Relaxed structures: amorphous Ge50In14Te36

A learned potential made each cell by melting and quenching, and DFT then relaxed it at 0 K.

A cell of the glass, with its volume free (Ge50In14Te36), relaxed in r2SCAN+rVV10:
100
Lattice="14.3338 0 0 0 14.3338 0 0 0 14.3338" pbc="T T T"
Te 12.573 8.99 0.201
Te 14.188 4.707 0.287
Te 4.931 5.485 0.257
Te 2.925 9.88 0.289
In 0.886 7.757 0.372
In 7.151 11.69 0.736
Ge 3.129 3.345 0.882
Te 4.619 13.664 0.863
Ge 10.933 7.063 1.039
Ge 7.439 5.434 1.107
Ge 8.489 7.665 1.157
Ge 5.167 1.928 1.262
Te 0.534 0.864 1.358
In 13.462 11.328 1.838
Te 10.883 12.419 1.989
Te 10.99 2.823 2.416
In 4.365 7.669 2.355
Ge 13.812 5.252 2.819
In 2.437 13.716 2.756
Te 1.35 7.135 3.124
Ge 6.507 2.181 3.322
Ge 7.761 4.331 3.262
Ge 11.666 6.392 3.262
Te 7.916 0.015 3.373
Ge 8.209 8.914 3.383
Te 1.56 11.142 3.478
Te 5.953 10.319 3.563
Te 2.973 3.745 3.777
In 10.208 10.526 3.889
Te 12.437 8.78 4.28
Ge 10.547 0.029 4.402
Ge 9.773 5.254 4.427
In 0.202 3.395 4.466
Te 6.038 5.851 4.641
Ge 4.661 2.2 4.996
Ge 8.251 7.178 5.171
In 6.799 12.489 5.324
Te 3.905 14.003 5.255
Te 13.944 0.99 5.642
Te 9.604 12.268 6.021
Ge 10.463 3.923 6.375
In 5.176 8.972 6.351
In 1.589 11.85 6.354
Te 13.099 12.042 6.52
Ge 10.338 1.452 6.633
Te 0.27 5.28 6.827
Te 1.852 8.976 6.854
Ge 4.675 3.423 7.12
In 13.167 9.235 7.164
Te 3.99 5.918 7.421
Te 7.765 1.044 7.618
Ge 12.12 5.278 7.65
Ge 8.88 7.168 7.604
In 0.568 2.59 7.745
Ge 8.781 4.706 7.927
Te 6.067 11.564 7.899
Ge 11.298 7.573 8.236
Ge 6.78 3.386 8.276
Ge 4.647 13.88 8.364
Ge 11.476 0.667 8.774
Te 3.086 2.219 8.824
Te 2.365 12.674 9.113
Ge 12.824 12.858 9.142
Te 10.7 11.222 9.234
In 3.09 9.861 9.346
Te 7.404 8.48 9.407
Ge 12.099 4.446 9.983
Ge 4.2 5.893 10.027
Te 13.381 2.143 10.108
Ge 9.696 3.81 10.075
Ge 9.716 1.317 10.407
Ge 6.004 4.214 10.497
Ge 4.911 8.222 10.543
Ge 8.165 11.424 10.636
Ge 5.502 0.052 10.723
Ge 11.088 7.909 10.723
Te 1.767 5.251 10.789
Te 0.591 9.737 10.885
Ge 7.944 13.956 11.018
Ge 8.783 7.296 11.421
Ge 8.121 4.957 11.53
Ge 11.754 10.208 11.497
Ge 12.619 6.235 11.636
Ge 5.225 2.263 11.725
Ge 0.605 7.238 12.054
Te 5.679 11.352 12.118
Ge 3.743 13.703 12.493
Te 2.764 1.943 12.576
Te 12.267 13.53 12.661
Ge 10.657 1.247 12.767
In 1.811 11.733 12.776
Ge 5.3 8.878 12.961
Te 9.484 10.72 12.979
Ge 7.866 8.655 13.292
Te 8.296 0.074 13.669
Ge 6.682 2.175 13.706
Ge 8.304 3.98 13.739
Ge 11.796 5.324 13.768
Ge 10.572 3.24 14.258
Ge 14.298 13.046 14.266

A cell of the glass, with its volume free (Ge50In14Te36), relaxed in r2SCAN+rVV10:
100
Lattice="14.2345 0 0 0 14.2345 0 0 0 14.2345" pbc="T T T"
In 7.737 10.958 0.006
Ge 0.504 7.179 0.206
Te 14.157 0.899 0.973
Te 12.819 4.372 1.022
Te 1.08 11.51 1.061
In 2.031 2.97 1.299
Te 6.245 8.786 1.317
Te 12.07 9.249 1.726
Te 9.167 5.806 1.815
Ge 5.156 0.969 1.937
Te 5.03 4.907 2.005
Ge 6.82 2.916 2.088
Te 10.161 1.159 2.235
Te 5.516 12.463 2.302
Te 9.313 11.859 2.389
In 0.597 7.499 2.846
Ge 8.09 7.913 3.031
Ge 13.457 11.239 2.952
Ge 11.558 5.419 3.178
Ge 10.004 9.516 3.34
In 12.044 13.573 3.434
Te 2.922 9.28 3.548
Te 3.164 1.481 3.623
Te 1.28 4.879 3.739
Ge 10.454 3.166 3.937
In 2.91 12.606 3.989
Ge 7.445 12.887 4.069
Ge 8.02 3.22 4.252
Ge 3.728 5.33 4.429
Te 13.592 1.379 4.806
Ge 0.842 10.58 4.966
Ge 6.822 7.324 5.099
Ge 4.323 7.641 5.119
Ge 7.286 0.973 5.163
Te 13.394 8.392 5.33
Ge 11.164 9.918 5.485
Ge 6.926 4.837 5.785
Ge 11.189 12.382 5.839
Ge 11.15 1.87 5.935
Ge 4.703 3.709 6.018
Te 10.457 6.342 5.968
Ge 0.972 13.963 6.138
Ge 7.26 11.443 6.15
In 4.894 0.858 6.588
Te 4.709 11.992 6.662
Ge 7.629 8.976 6.804
Ge 8.992 0.794 6.905
Te 13.86 4.775 7.2
Ge 10.04 8.599 7.198
Ge 9.157 12.639 7.401
Te 13.291 12.33 7.521
Ge 4.084 7.878 7.603
Te 2.176 1.459 7.689
Ge 11.822 3.23 7.831
Te 2.008 9.475 7.943
Ge 7.813 4.528 8.097
Ge 10.192 4.995 8.167
Te 4.045 5.181 8.197
In 13.739 7.72 8.331
Ge 6.318 8.1 8.747
Ge 8.096 2.193 8.797
In 1.523 4.002 9.146
Ge 11.321 8.771 9.349
Te 5.646 1.512 9.399
In 5.998 12.702 9.576
Ge 12.13 13.498 9.581
Ge 9.92 12.281 9.729
Ge 11.881 1.773 9.82
Ge 6.389 5.725 9.796
Ge 11.042 6.383 10.001
Ge 9.273 9.909 10.433
Te 3.051 13.21 10.472
In 2.355 10.513 10.558
Te 0.917 6.511 10.72
Te 6.353 9.833 10.664
Ge 9.574 2.005 10.789
Ge 12.872 5.352 11.366
Te 8.858 6.002 11.498
Te 13.842 10.024 11.491
Ge 9.236 13.868 11.519
Te 1.465 2.574 11.613
Ge 13.086 2.867 11.726
In 5.485 3.633 11.739
In 13.397 12.852 11.802
Te 4.286 6.325 12.572
Ge 9.945 3.631 12.713
Te 6.941 13.234 12.736
Te 3.569 9.753 12.985
Te 10.136 10.008 12.975
Ge 3.654 13.039 13.124
Te 11.062 13.441 13.376
Ge 1.113 13.557 13.467
In 1.97 5.039 13.597
Ge 12.575 6.388 13.578
Ge 1.052 9.438 13.648
Te 7.642 2.763 13.749
Te 4.103 1.547 13.757
In 10.105 7.297 13.765
Ge 11.877 2.067 13.913
Ge 6.418 6.252 14.224

A cell of the glass, with its volume free (Ge50In14Te36), relaxed in r2SCAN+rVV10:
100
Lattice="14.2385 0 0 0 14.2385 0 0 0 14.2385" pbc="T T T"
Ge 8.313 0.777 0.067
Te 13.991 8.173 0.124
Ge 2.223 10.736 0.052
Ge 8.81 9.547 0.328
Ge 3.984 12.425 0.451
Ge 6.763 8.291 0.842
Ge 9.888 4.264 0.908
Ge 13.582 5.591 0.87
Ge 7.492 4.496 1.202
Te 1.357 1.726 1.76
Te 3.561 5.542 1.898
Ge 1.634 9.11 1.863
Ge 10.79 12.578 1.892
Ge 13.342 12.601 1.999
Ge 7.807 0.943 2.424
Ge 4.034 1.742 2.402
Te 5.3 9.859 2.398
Ge 9.512 10.499 2.581
Ge 4.45 13.527 2.566
Ge 6.34 2.933 2.793
Te 7.626 6.663 2.755
Ge 12.439 2.305 2.975
Te 13.696 10.238 3.103
Ge 10.729 4.147 3.229
Ge 1.221 6.44 3.18
Te 11.73 6.585 3.177
Te 10.27 0.492 3.476
Ge 0.583 14.073 3.494
Ge 6.654 13.367 3.633
Ge 7.36 10.974 3.771
In 4.917 7.206 3.851
Te 2.621 12.37 4.036
In 10.415 8.854 4.509
Te 2.397 8.27 4.935
Te 3.114 2.001 5.126
In 1.854 4.588 5.135
In 6.816 3.456 5.38
Ge 9.426 4.141 5.398
Te 13.169 2.614 5.586
Ge 13.111 6.196 5.645
Ge 0.75 0.572 5.938
In 0.272 10.66 5.878
Te 6.348 0.447 6.026
Te 4.901 5.381 6.24
Te 8.153 7.974 6.159
Ge 6.859 10.406 6.156
Te 12.656 12.872 6.374
In 10.345 1.835 6.529
Te 12.497 8.732 6.498
Te 9.237 11.632 6.49
In 4.398 11.959 7.06
Te 10.974 5.402 7.245
Ge 8.634 14.062 7.254
Ge 3.036 7.67 7.513
Te 1.122 5.675 7.836
Te 2.013 10.143 8.067
Ge 2.937 3.548 8.248
In 9.911 7.95 8.482
Te 7.865 4.235 8.56
Ge 5.928 6.176 8.759
Ge 11.977 12.258 8.832
Ge 5.759 2.498 8.933
Te 11.3 2.076 9.321
Te 0.792 2.167 9.404
Te 5.731 10.223 9.411
Ge 10.63 10.27 9.575
Ge 8.134 13.701 9.669
Te 3.8 13.771 9.689
Ge 10.58 13.93 10.007
Te 13.576 8.163 10.177
Te 0.072 12.189 10.218
Te 4.37 4.47 10.324
In 8.241 11.069 10.435
Ge 7.176 1.477 10.714
Ge 1.574 0.185 10.966
In 9.208 3.183 11.107
Te 8.41 7.738 11.091
Ge 4.402 11.646 11.191
Te 11.336 5.273 11.332
In 13.343 3.261 11.485
Te 3.676 7.931 11.595
Ge 11.867 9.525 11.611
Ge 2.313 10.296 11.784
In 1.03 7.035 12.068
Ge 11.322 13.467 12.316
Ge 12.96 11.637 12.445
Ge 6.333 0.6 12.841
Te 6.739 4.882 13.011
Ge 10.251 8.163 13.01
Te 1.101 4.439 13.142
Ge 8.027 11.326 13.081
Ge 5.808 12.439 13.083
Te 12.432 1.317 13.539
Ge 9.962 2.417 13.597
In 2.268 0.093 13.687
Te 4.384 2.143 13.661
Ge 11.276 5.986 13.903
In 4.871 6.83 13.896
Ge 9.586 13.011 13.948
Ge 0.37 12.357 14.116

A cell of the glass, with its volume free (Ge50In14Te36), relaxed in r2SCAN+rVV10:
100
Lattice="14.2819 0 0 0 14.2819 0 0 0 14.2819" pbc="T T T"
Te 0.799 6.572 0.038
Ge 11.587 11.392 0.05
Ge 10.819 9.055 0.336
Te 0.737 2.243 0.506
Te 7.992 13.059 0.598
In 6.772 4.891 0.691
Te 14.054 11.913 0.807
Ge 7.291 9.862 0.893
Ge 9.736 2.5 1.344
Te 2.951 13.238 1.327
Ge 13.752 4.513 1.441
Te 10.832 4.973 1.533
In 3.288 1.92 1.8
Ge 10.366 12.737 1.756
Te 4.033 4.828 2.087
Te 6.534 7.532 2.072
In 13.722 0.269 2.175
Ge 11.159 0.734 2.449
In 2.02 6.723 2.6
Ge 6.747 0.877 2.677
Ge 10.21 8.785 2.74
Te 12.779 8.096 3.005
Te 2.478 9.447 2.985
Te 7.895 3.287 3.126
In 8.952 6.463 3.405
In 14.112 10.593 3.427
Te 6.195 10.905 3.546
Ge 10.204 11.11 3.622
In 4.138 12.889 3.878
Te 0.568 4.733 4.04
Te 4.656 1.401 4.334
Te 1.026 0.646 4.503
Ge 8.067 0.034 4.678
Ge 10.397 0.847 4.74
Ge 8.235 11.881 4.843
In 4.197 4.608 5.104
Ge 12.174 11.434 5.09
Ge 4.337 9.11 5.297
Te 6.682 6.32 5.463
In 13.148 6.525 5.529
Te 10.468 5.587 5.785
Te 2.67 11.402 5.876
Ge 10.523 2.961 6.049
Ge 11.759 13.613 6.103
Te 2.807 7.017 6.487
Ge 13.772 0.586 6.582
Ge 7.196 0.59 6.908
Ge 3.138 2.627 7.128
Ge 8.078 11.196 7.225
Ge 8.357 2.765 7.318
Ge 12.101 10.278 7.3
Ge 12.529 2.592 7.45
Te 13.977 8.517 7.411
Te 9.699 9.127 7.395
Ge 6.94 4.799 7.565
Te 5.857 9.905 7.646
Te 14.158 4.616 7.689
Ge 4.866 0.76 7.825
Ge 3.336 13.027 7.896
Ge 4.667 4.158 8.419
Ge 8.405 13.364 8.449
Ge 10.825 13.566 8.365
Ge 1.033 14.003 8.361
Ge 4.035 6.548 8.787
Ge 11.571 1.412 9.389
Te 1.621 2.005 9.538
Ge 7.609 6.203 9.477
Ge 11.772 11.628 9.563
Ge 5.932 8.135 9.747
Te 10.223 6.177 9.774
Te 9.147 2.445 9.886
In 13.744 6.096 10.1
Ge 5.537 0.799 10.234
Te 3.573 11.586 10.239
Te 14.123 12.68 10.333
In 10.462 9.133 10.352
Ge 5.15 3.197 10.604
Te 2.163 7.047 10.575
Ge 7.84 0.078 10.697
Ge 6.02 10.485 11.14
Ge 13.238 1.343 11.268
Ge 6.861 4.767 11.345
Te 13.048 8.523 11.541
Ge 4.003 13.737 11.705
Ge 1.951 0.886 12.035
Te 12.858 4.095 12.058
In 8.404 11.875 12.098
Ge 11.097 12.304 12.055
Ge 3.462 2.89 12.367
Ge 10.515 5.462 12.417
Te 5.53 6.598 12.717
In 2.951 5.405 12.892
Te 8.801 8.902 12.881
Ge 8.52 4.021 13.011
Te 11.464 0.441 13.124
In 8.622 1.311 13.275
Ge 12.082 7.097 13.654
Te 4.979 10.23 13.665
Ge 5.086 13.007 13.907
Te 5.367 2.073 14.076

A cell of the glass, with its volume free (Ge50In14Te36), relaxed in r2SCAN+rVV10:
100
Lattice="14.3048 0 0 0 14.3048 0 0 0 14.3048" pbc="T T T"
Ge 12.688 9.532 0.1
Ge 6.905 5.021 0.464
Te 11.306 13.428 0.534
Ge 9.113 7.839 0.556
Ge 10.2 10.012 0.587
Ge 2.712 5.675 0.83
Te 6.084 11.084 1.047
Ge 7.547 0.204 1.239
Ge 6.79 7.345 1.17
Ge 9.222 2.017 1.364
Ge 5.33 1.35 1.504
Te 1.205 3.436 1.482
In 1.705 8.352 1.488
Ge 13.096 5.291 1.739
In 0.026 0.124 1.834
Te 14.161 10.885 1.933
Ge 7.908 3.792 2.347
Ge 10.353 11.733 2.323
Ge 11.4 1.319 2.351
Te 10.781 7.017 2.44
Te 3.431 14.261 2.684
Te 4.292 4.829 3.124
Ge 8.416 13.111 3.132
In 4.493 11.618 3.294
Ge 5.983 2.856 3.53
Ge 6.103 6.939 3.55
Te 4.007 8.648 3.58
Ge 9.34 5.263 3.717
Te 0.221 6.513 3.871
Ge 12.305 11.294 3.858
Te 10.197 0.158 4.48
Te 14.075 0.803 4.746
Te 11.039 3.643 4.828
In 5.217 0.68 4.98
Te 1.907 11.217 5.045
Te 6.667 12.394 5.049
In 2.891 6.52 5.24
Te 11.708 9.255 5.304
Ge 13.95 12.606 5.312
In 2.152 2.906 5.727
Ge 8.418 6.075 5.846
In 12.945 5.386 5.921
Te 7.352 8.461 6.279
Te 6.788 4.102 6.37
Ge 3.898 12.127 6.714
Ge 4.775 5.652 7.013
Te 3.491 0.439 7.2
Te 1.443 8.074 7.172
In 12.055 1.257 7.326
Te 14.179 3.549 7.708
Te 13.421 12.582 7.873
Ge 9.606 5.72 7.981
In 12.335 9.874 7.963
Ge 9.699 13.872 8.116
Te 11.983 6.797 8.21
Ge 5.828 7.543 8.228
Te 8.591 11.364 8.24
Te 7.186 0.641 8.278
Te 3.656 3.99 8.632
In 1.336 5.69 8.964
Te 9.99 3.407 9.13
In 3.501 8.683 9.133
Te 3.463 11.532 9.327
Ge 7.787 6.619 9.404
Ge 10.322 10.019 9.727
In 6.304 12.426 9.73
In 1.39 14.192 9.797
Te 12.791 0.979 10.491
Ge 7.247 2.102 10.511
Ge 10.509 13.991 10.513
Te 13.735 9.007 10.576
Ge 12.492 4.017 10.667
Ge 7.101 4.648 10.758
Ge 1.725 7.545 10.902
Ge 9.003 8.184 10.866
Te 4.763 1.148 11.371
Ge 10.866 11.715 11.417
Te 4.849 5.89 11.652
Te 1.082 4.016 11.75
Te 7.239 9.866 11.815
Ge 8.953 0.929 11.955
Ge 5.619 13.034 12.231
Ge 12.156 6.156 12.305
Ge 13.087 10.924 12.326
Te 0.808 12.619 12.511
Ge 9.815 6.762 12.745
Ge 8.362 4.79 12.828
Ge 1.363 6.342 13.075
Ge 9.13 11.456 13.149
Te 3.018 9.727 13.166
Ge 13.763 0.519 13.343
Ge 7.778 13.536 13.318
Ge 9.615 2.791 13.392
Te 12.097 3.566 13.434
Ge 1.551 2.108 13.54
In 5.421 8.303 13.466
Ge 4.109 2.168 13.733
Ge 4.62 4.568 13.949
Ge 3.972 12.145 14.024
Ge 13.532 7.073 14.205

A cell of the glass, with its volume free (Ge50In14Te36), relaxed in r2SCAN+rVV10:
100
Lattice="14.2737 0 0 0 14.2737 0 0 0 14.2737" pbc="T T T"
Ge 10.104 7.531 0.255
In 6.981 12.631 0.345
Ge 2.507 5.572 0.463
Ge 4.291 3.735 0.696
Te 9.763 11.869 0.744
Te 0.403 1.982 1.112
Ge 8.647 3.688 1.441
Ge 3.03 1.77 1.576
Te 6.191 7.142 1.803
Ge 3.505 11.445 1.778
Te 6.668 0.631 1.937
Te 13.878 11.735 2.026
Ge 6.297 4.401 2.138
Te 0.03 6.117 2.098
Te 6.04 10.63 2.161
Ge 3.569 6.888 2.315
Te 2.098 9.093 2.319
Te 11.038 1.104 2.578
In 12.806 3.689 2.613
In 9.905 7.572 2.902
In 13.579 0.008 3.062
Te 10.237 4.776 3.421
In 7.088 12.854 3.83
Ge 3.097 1.077 3.957
Ge 3.366 12.828 4.147
Te 12.284 8.798 4.171
Te 9.308 11.283 4.404
Ge 5.646 4.55 4.524
Ge 4.037 6.409 4.707
Ge 0.817 1.142 4.941
Ge 2.19 9.104 5.018
Ge 4.679 8.81 5.111
Te 8.181 7.779 5.248
Te 13.901 3.496 5.311
Te 8.147 1.329 5.426
Ge 4.384 2.592 5.431
In 13.401 11.235 5.59
Ge 1.773 11.449 5.554
Ge 1.971 5.611 5.778
Ge 0.308 7.548 6.028
Te 5.331 12.826 6.057
Ge 7.418 5.281 6.177
Ge 10.683 8.185 6.238
Te 11.698 13.492 6.172
Ge 11.464 2.277 6.383
Ge 9.207 3.525 6.567
Ge 5.898 1.14 6.742
Ge 9.575 11.962 6.931
Ge 2.894 3.715 7.046
Te 11.617 5.917 7.057
Te 1.515 0.377 7.45
In 4.468 8.28 7.718
Ge 10.668 9.946 7.979
Te 2.761 11.22 8.035
Ge 6.077 6.12 8.165
Ge 0.894 2.863 8.323
Te 1.721 6.893 8.27
Te 7.164 9.976 8.329
Te 13.281 10.114 8.251
Ge 7.772 12.671 8.625
In 13.247 13.824 8.618
Ge 8.428 2.899 8.82
Ge 4.496 4.351 8.769
Ge 6.01 2.417 8.988
Te 12.135 2.277 9.084
Ge 11.36 6.232 9.649
Ge 1.624 9.329 9.624
Ge 10.406 8.532 9.993
In 9.711 1.019 10.118
Ge 9.356 4.828 10.079
Ge 7.383 6.25 10.241
Ge 7.998 8.615 10.402
Te 9.826 12.517 10.408
Ge 13.558 5.102 10.451
Te 4.086 8.6 10.727
Ge 12.99 12.084 10.696
In 2.923 14.107 10.818
Te 1.593 2.647 10.993
Ge 3.417 4.532 11.01
Te 5.67 1.334 11.393
Te 0.289 7.251 11.904
Te 11.684 9.668 12.016
Te 1.104 11.103 11.955
Te 6.153 11.791 12.071
Te 13.059 0.107 12.409
Ge 9.923 4.218 12.378
Ge 2.827 6.563 12.36
Ge 6.636 5.748 12.541
Ge 5.128 3.709 12.592
Ge 7.204 9.418 12.565
Te 12.476 4.062 12.815
Te 9.025 1.758 12.85
In 3.722 10.331 13.313
Ge 5.371 7.742 13.51
Ge 9.508 9.709 13.494
Ge 8.68 5.553 14.001
In 0.648 12.983 14.035
In 12.677 6.66 14.093
Te 3.268 14.074 14.112
In 10.929 0.14 14.198
